Relaxed structures: Fm-3m LaBi(100) on Fm-3m TiN(100)

2 cells of LaBi(100) on 5 of TiN(100), with [010] along [01-3]; the film is strained by +0.9% and +0.9% in the plane and +0.0% along its normal. The learned potential PET-MAD placed the film on the substrate, for up to three pairs of terminations. DFT then relaxed up to 6 Å on each side of the interface, with the rest of the substrate held and the rest of the film rigid, and the same atoms of each slab alone.

The interface (8 Bi, 8 La, 30 N and 30 Ti atoms), relaxed in r2SCAN+rVV10:
76
Lattice="2.9929 5.9858 0 -5.9858 2.9929 0 0 0 38.4" pbc="T T F"
N -5.984 2.993 7.456
N -2.991 2.993 7.456
N 0.001 2.993 7.456
N -2.991 5.985 7.456
N 0.001 5.985 7.456
Ti -1.496 1.494 7.639
Ti -4.489 4.487 7.639
Ti -1.496 4.487 7.639
Ti 1.497 4.487 7.639
Ti -1.496 7.48 7.639
N -1.497 1.495 9.62
Ti -2.995 2.991 9.64
Ti -0.002 2.991 9.64
N -4.49 4.488 9.62
N -1.497 4.488 9.62
N 1.496 4.488 9.62
Ti -2.995 5.984 9.64
Ti -0.002 5.984 9.64
Ti 2.991 5.984 9.64
N -1.497 7.481 9.62
Ti -1.499 1.496 11.72
N -2.993 2.992 11.749
N 0 2.992 11.749
Ti -4.492 4.489 11.72
Ti -1.499 4.489 11.72
Ti 1.494 4.489 11.72
N -2.993 5.984 11.749
N 0 5.985 11.749
N 2.992 5.984 11.749
Ti -1.499 7.482 11.72
N -1.498 1.495 13.821
Ti -0.002 2.992 13.848
N -4.491 4.488 13.821
N -1.498 4.489 13.82
N 1.496 4.488 13.82
N -1.497 7.481 13.85
Ti -3.002 2.994 13.874
Ti -2.986 5.982 13.874
Ti 0.002 5.993 13.874
Ti -2.996 8.969 13.875
Ti -1.525 1.488 15.934
N -0.001 2.992 15.924
Ti -4.484 4.46 15.934
Ti -1.505 4.516 15.932
Ti 1.523 4.495 15.933
N 0.001 0.002 15.982
N -2.991 2.99 15.981
N -2.997 5.986 15.981
N -0.003 5.982 15.98
Ti -1.497 7.482 16.02
Ti -0.002 2.992 17.855
Ti -0.033 0.027 18.017
N -1.483 1.528 18.046
Ti -2.964 3.024 18.017
N -4.524 4.503 18.049
N -1.464 4.474 18.041
N 1.481 4.454 18.044
Ti -3.023 5.95 18.014
Ti 0.034 5.954 18.013
N -1.496 7.479 18.281
Bi -2.966 4.462 20.999
Bi 1.513 5.964 20.999
La -1.48 7.463 20.962
La 0.028 2.961 21.131
Bi 0.026 2.964 24.331
La -2.966 4.46 24.316
La 1.522 5.958 24.317
Bi -1.472 7.453 24.321
Bi -2.969 4.457 27.59
Bi 1.52 5.954 27.59
La 0.028 2.965 27.657
La -1.469 7.454 27.657
La -2.969 4.464 30.792
La 1.52 5.961 30.792
Bi 0.027 2.964 30.939
Bi -1.47 7.454 30.939

The strained slab of Fm-3m LaBi(100) alone (8 Bi and 8 La atoms), relaxed in r2SCAN+rVV10:
16
Lattice="2.9929 5.9858 0 -5.9858 2.9929 0 0 0 23.04" pbc="T T F"
Bi -2.963 4.454 6.523
Bi 1.526 5.951 6.523
La 0.03 2.958 6.682
La -1.466 7.447 6.682
La -2.958 4.452 9.849
La 1.531 5.949 9.849
Bi 0.034 2.956 9.911
Bi -1.462 7.445 9.911
La 0.044 2.954 13.219
Bi -2.953 4.447 13.153
Bi 1.537 5.943 13.153
La -1.452 7.444 13.219
La -2.953 4.453 16.355
La 1.536 5.95 16.355
Bi 0.043 2.953 16.501
Bi -1.454 7.443 16.501
